Relaxed structures: Pt(111) on ZrO2(001) (tetragonal zirconia structure)

The metal film is strained to fit the substrate, and the learned potential PET-MAD placed it. DFT then relaxed the substrate's upper half and the film's two nearest planes, with the rest of the film rigid.

The substrate's slab alone (48 O and 24 Zr atoms), relaxed in r2SCAN+rVV10:
72
Lattice="3.5935 7.187 0 -7.187 7.187 0 0 0 29.7711" pbc="T T F"
O -1.832 3.592 5.5
O 1.761 3.592 5.5
O -5.426 7.185 5.5
O -1.832 7.185 5.5
O 1.761 7.185 5.5
O -1.832 10.779 5.5
Zr -0.037 3.592 6.444
Zr -3.631 7.185 6.444
Zr -0.037 7.185 6.444
Zr 3.556 7.185 6.444
Zr -3.631 10.779 6.444
Zr -0.037 10.779 6.444
O -0.031 1.795 7.387
O -3.624 5.389 7.387
O -0.031 5.389 7.387
O -3.624 8.982 7.387
O -0.031 8.982 7.387
O -3.624 12.576 7.387
O -1.819 3.592 8.101
O 1.775 3.592 8.101
O -5.412 7.186 8.101
O -1.819 7.186 8.101
O 1.775 7.186 8.101
O -1.819 10.779 8.101
Zr -1.796 1.796 9.085
Zr -5.389 5.389 9.085
Zr -1.796 5.389 9.085
Zr 1.798 5.389 9.085
Zr -5.389 8.983 9.085
Zr -1.796 8.983 9.085
O 0 1.797 10.118
O -3.594 5.39 10.118
O 0 5.39 10.118
O -3.593 8.984 10.118
O 0 8.984 10.118
O -3.593 12.577 10.118
O -1.796 3.593 10.736
O 1.797 3.594 10.74
O -5.39 7.187 10.737
O -1.796 7.188 10.74
O 1.796 7.187 10.74
O -1.796 10.781 10.741
Zr -3.589 3.594 11.733
Zr 0.001 3.593 11.734
Zr -7.184 7.186 11.732
Zr -3.592 7.189 11.732
Zr 0.002 7.188 11.736
Zr -3.591 10.781 11.734
O -0.083 1.794 12.689
O -3.531 5.392 12.69
O 0.053 5.39 12.693
O -3.677 8.985 12.694
O -0.082 8.986 12.694
O -3.54 12.577 12.694
O -1.815 3.592 13.462
O 1.775 3.592 13.473
O -5.408 7.185 13.466
O -1.812 7.19 13.472
O 1.772 7.186 13.473
O -1.816 10.783 13.473
Zr -1.573 1.797 14.397
Zr -2.062 5.39 14.396
Zr 1.529 5.389 14.402
Zr -5.163 8.982 14.398
Zr -1.57 8.986 14.401
Zr -2.065 12.579 14.402
O 0.195 1.791 15.33
O -3.829 5.394 15.332
O -0.237 5.384 15.333
O -3.397 8.984 15.334
O 0.196 8.99 15.333
O -3.831 12.577 15.337

The strained film alone (48 Pt atoms), relaxed in r2SCAN+rVV10:
48
Lattice="3.5935 7.187 0 -7.187 7.187 0 0 0 29.7711" pbc="T T F"
Pt -3.174 3.608 17.29
Pt -0.484 3.609 17.287
Pt -4.666 5.996 17.291
Pt -1.97 5.999 17.289
Pt 0.721 6.004 17.287
Pt -6.176 8.404 17.283
Pt -3.484 8.403 17.29
Pt -0.783 8.401 17.284
Pt 1.914 8.395 17.285
Pt -4.969 10.794 17.269
Pt -2.281 10.793 17.27
Pt -3.772 13.195 17.296
Pt -0.324 0.495 19.601
Pt -1.82 2.896 19.604
Pt 0.878 2.893 19.59
Pt -3.315 5.291 19.607
Pt -0.623 5.291 19.607
Pt 2.071 5.284 19.595
Pt -4.817 7.682 19.599
Pt -2.12 7.688 19.601
Pt 0.575 7.687 19.6
Pt -3.619 10.083 19.594
Pt -0.924 10.082 19.594
Pt -2.417 12.47 19.599
Pt -0.447 2.176 21.889
Pt -1.945 4.572 21.889
Pt 0.75 4.572 21.889
Pt -6.137 6.967 21.889
Pt -3.442 6.967 21.889
Pt -0.747 6.967 21.889
Pt 1.948 6.967 21.889
Pt -4.939 9.363 21.889
Pt -2.244 9.363 21.889
Pt 0.451 9.363 21.889
Pt -3.741 11.759 21.889
Pt -1.046 11.759 21.889
Pt -3.242 3.773 24.155
Pt -0.547 3.773 24.155
Pt -4.74 6.169 24.155
Pt -2.044 6.169 24.155
Pt 0.651 6.169 24.155
Pt -6.237 8.565 24.155
Pt -3.542 8.565 24.155
Pt -0.847 8.565 24.155
Pt 1.848 8.565 24.155
Pt -5.039 10.96 24.155
Pt -2.344 10.96 24.155
Pt -3.841 13.356 24.155

The substrate's slab alone (48 O and 24 Zr atoms), relaxed in r2SCAN+rVV10:
72
Lattice="3.5935 7.187 0 -7.187 7.187 0 0 0 29.7711" pbc="T T F"
O -1.832 3.592 5.5
O 1.761 3.592 5.5
O -5.426 7.185 5.5
O -1.832 7.185 5.5
O 1.761 7.185 5.5
O -1.832 10.779 5.5
Zr -0.037 3.592 6.444
Zr -3.631 7.185 6.444
Zr -0.037 7.185 6.444
Zr 3.556 7.185 6.444
Zr -3.631 10.779 6.444
Zr -0.037 10.779 6.444
O -0.031 1.795 7.387
O -3.624 5.389 7.387
O -0.031 5.389 7.387
O -3.624 8.982 7.387
O -0.031 8.982 7.387
O -3.624 12.576 7.387
O -1.819 3.592 8.101
O 1.775 3.592 8.101
O -5.412 7.186 8.101
O -1.819 7.186 8.101
O 1.775 7.186 8.101
O -1.819 10.779 8.101
Zr -1.796 1.796 9.085
Zr -5.389 5.389 9.085
Zr -1.796 5.389 9.085
Zr 1.798 5.389 9.085
Zr -5.389 8.983 9.085
Zr -1.796 8.983 9.085
O 0 1.797 10.118
O -3.594 5.39 10.118
O 0 5.39 10.118
O -3.593 8.984 10.118
O 0 8.984 10.118
O -3.593 12.577 10.118
O -1.798 3.593 10.73
O 1.796 3.593 10.73
O -5.391 7.187 10.73
O -1.798 7.187 10.73
O 1.795 7.187 10.73
O -1.798 10.78 10.73
Zr -0.001 3.588 11.728
Zr -3.595 7.181 11.728
Zr -0.001 7.181 11.728
Zr -3.595 10.775 11.728
Zr -0.001 10.775 11.728
Zr -3.595 14.368 11.728
O -0.005 1.791 12.699
O -3.599 5.385 12.699
O -0.005 5.385 12.699
O -3.599 8.978 12.699
O -0.005 8.978 12.699
O -3.599 12.572 12.699
O -1.808 3.587 13.439
O 1.786 3.587 13.439
O -5.401 7.181 13.439
O -1.808 7.181 13.439
O 1.786 7.181 13.439
O -1.808 10.774 13.439
Zr -1.816 5.384 14.374
Zr 1.777 5.384 14.374
Zr -5.41 8.977 14.374
Zr -1.816 8.977 14.374
Zr 1.777 8.977 14.374
Zr -1.816 12.571 14.374
O -0.018 1.79 15.314
O -3.611 5.384 15.314
O -0.018 5.384 15.314
O -3.611 8.977 15.314
O -0.018 8.977 15.314
O -3.611 12.571 15.314

The strained film alone (48 Pt atoms), relaxed in r2SCAN+rVV10:
48
Lattice="3.5935 7.187 0 -7.187 7.187 0 0 0 29.7711" pbc="T T F"
Pt -3.216 3.918 17.484
Pt -0.521 3.918 17.484
Pt -4.713 6.314 17.484
Pt -2.018 6.314 17.484
Pt 0.677 6.314 17.484
Pt -6.21 8.709 17.484
Pt -3.515 8.709 17.484
Pt -0.82 8.709 17.484
Pt 1.875 8.709 17.484
Pt -5.013 11.105 17.484
Pt -2.317 11.105 17.484
Pt -3.815 13.501 17.484
Pt -0.34 0.699 19.782
Pt -1.838 3.094 19.782
Pt 0.858 3.095 19.782
Pt -3.335 5.49 19.782
Pt -0.64 5.49 19.782
Pt 2.055 5.49 19.782
Pt -4.832 7.886 19.782
Pt -2.137 7.886 19.782
Pt 0.558 7.886 19.782
Pt -3.634 10.282 19.782
Pt -0.939 10.281 19.782
Pt -2.436 12.677 19.782
Pt -0.445 2.284 22.068
Pt -4.637 4.68 22.068
Pt -1.942 4.68 22.068
Pt 0.753 4.68 22.068
Pt -6.134 7.075 22.068
Pt -3.439 7.075 22.068
Pt -0.744 7.075 22.068
Pt 1.951 7.075 22.068
Pt -4.937 9.471 22.068
Pt -2.242 9.471 22.068
Pt 0.454 9.471 22.068
Pt -3.739 11.867 22.068
Pt -3.24 3.881 24.335
Pt -0.545 3.881 24.335
Pt -4.737 6.277 24.335
Pt -2.042 6.277 24.335
Pt 0.653 6.277 24.335
Pt -6.234 8.673 24.335
Pt -3.539 8.673 24.335
Pt -0.844 8.673 24.335
Pt 1.851 8.673 24.335
Pt -5.036 11.068 24.335
Pt -2.341 11.068 24.335
Pt -3.838 13.464 24.335
